Relaxed surfaces of SmCoGe2 (Cmcm)

Miller indices refer to the conventional cell with roughly a = 4.2 Å, b = 16.5 Å, c = 4.2 Å. A slab's termination, or an adsorbate's site, needn't be the most stable one. Unless it was free, the lattice is the bulk crystal's, which may come from another functional.

A (131) slab (8 Co, 16 Ge and 8 Sm atoms), relaxed in r2SCAN:
32
Lattice="5.9143 0 0 1.455 9.3539 0 0 0 24.8183" pbc="T T F"
Co 5.169 3.999 8.25
Ge 6.738 8.167 8.275
Ge 0.932 2.499 8.493
Ge 3.47 2.538 8.468
Sm 2.124 5.327 8.469
Ge 5.075 6.269 8.619
Sm 3.687 9.08 8.824
Co 5.145 0.988 9.02
Co 2.238 2.769 10.514
Sm 5.167 3.949 10.889
Ge 3.762 6.834 10.852
Ge 0.651 1.16 11.045
Ge 3.821 1.154 11.056
Sm 6.673 7.765 11.347
Ge 2.196 4.845 11.41
Co 3.706 8.919 11.824
Co 5.212 1.375 12.995
Ge 6.722 5.449 13.408
Sm 2.246 2.53 13.472
Ge 2.354 9.135 13.774
Ge 5.097 9.14 13.762
Sm 3.751 6.345 13.93
Ge 5.157 3.46 13.966
Co 6.68 7.525 14.304
Co 3.774 9.306 15.798
Sm 5.231 1.214 15.994
Ge 3.844 4.025 16.199
Sm 0.88 4.967 16.35
Ge 2.072 7.795 16.325
Ge 5.449 7.756 16.35
Ge 2.181 2.128 16.543
Co 3.75 6.295 16.568

A (110) slab (6 Co, 12 Ge and 6 Sm atoms), relaxed in r2SCAN:
24
Lattice="4.1709 0 0 0 8.498 0 0 0 26.7642" pbc="T T F"
Sm 1.043 6.698 8.039
Ge 3.128 4.419 8.092
Co 1.043 3.552 8.67
Ge 1.043 1.272 8.76
Ge 3.128 8.413 9.609
Co 3.128 6.14 9.934
Ge 1.043 5.05 10.442
Sm 3.128 2.773 10.808
Sm 1.043 7.82 11.863
Ge 3.128 5.535 12.286
Co 1.043 4.486 12.711
Ge 1.043 2.253 13.08
Ge 3.128 0.851 13.685
Co 3.128 7.115 14.053
Ge 1.043 6.067 14.479
Sm 3.128 3.781 14.901
Sm 1.043 0.331 15.957
Ge 3.128 6.551 16.322
Co 1.043 5.462 16.83
Ge 1.043 3.189 17.156
Ge 3.128 1.831 18.005
Co 3.128 8.05 18.094
Sm 3.128 4.904 18.725
Ge 1.043 7.183 18.672

A (001) slab (6 Co, 12 Ge and 6 Sm atoms), relaxed in r2SCAN:
24
Lattice="4.1932 0 0 2.0966 8.2353 0 0 0 25.8874" pbc="T T F"
Ge 4.194 4.049 7.604
Ge 2.097 0.657 7.733
Co 2.097 2.976 7.775
Sm 2.097 6.444 7.904
Co 4.193 5.246 9.728
Sm 4.193 1.784 9.794
Ge 2.096 4.087 9.821
Ge 4.193 7.539 9.843
Ge 2.097 0.746 11.92
Co 2.097 3.011 11.916
Ge 4.193 4.126 11.858
Sm 2.097 6.418 11.917
Sm 4.193 1.817 13.97
Ge 2.096 4.11 14.029
Co 4.193 5.224 13.972
Ge 4.193 7.49 13.967
Ge 2.097 0.696 16.045
Ge 4.193 4.148 16.067
Sm 2.097 6.452 16.093
Co 2.097 2.989 16.16
Sm 4.193 1.791 17.983
Co 4.192 5.26 18.113
Ge 4.192 7.578 18.154
Ge 2.096 4.186 18.283

A (130) slab (8 Co, 16 Ge and 8 Sm atoms), relaxed in r2SCAN with the first 12 atoms held:
32
Lattice="4.1709 0 0 0 10.3625 0 0 0 28.5295" pbc="T T F"
Co 3.128 1.43 12.05
Ge 1.043 0.549 12.723
Sm 1.043 3.663 12.983
Ge 1.043 6.955 13.106
Ge 3.128 5.77 14.011
Sm 3.128 9.063 14.135
Ge 3.128 1.814 14.395
Co 1.043 0.933 15.068
Co 3.128 3.975 15.383
Ge 1.043 3.094 16.055
Sm 1.043 6.208 16.315
Ge 1.043 9.5 16.439
Ge 3.128 6.186 7.669
Co 1.043 6.376 8.488
Co 3.128 8.248 8.71
Ge 1.043 4.326 9.509
Ge 1.043 8.451 9.486
Sm 1.043 1.152 9.836
Ge 3.128 3.311 10.696
Sm 3.128 6.469 10.856
Ge 3.128 9.575 10.985
Co 1.043 8.784 11.788
Sm 3.128 1.238 17.419
Ge 3.128 8.264 17.362
Ge 3.128 4.382 17.664
Co 1.043 3.534 18.484
Co 3.128 6.491 18.803
Sm 1.043 8.783 19.526
Ge 1.043 5.751 19.565
Ge 1.043 1.559 19.66
Sm 3.128 3.72 20.466
Ge 3.128 0.51 20.721
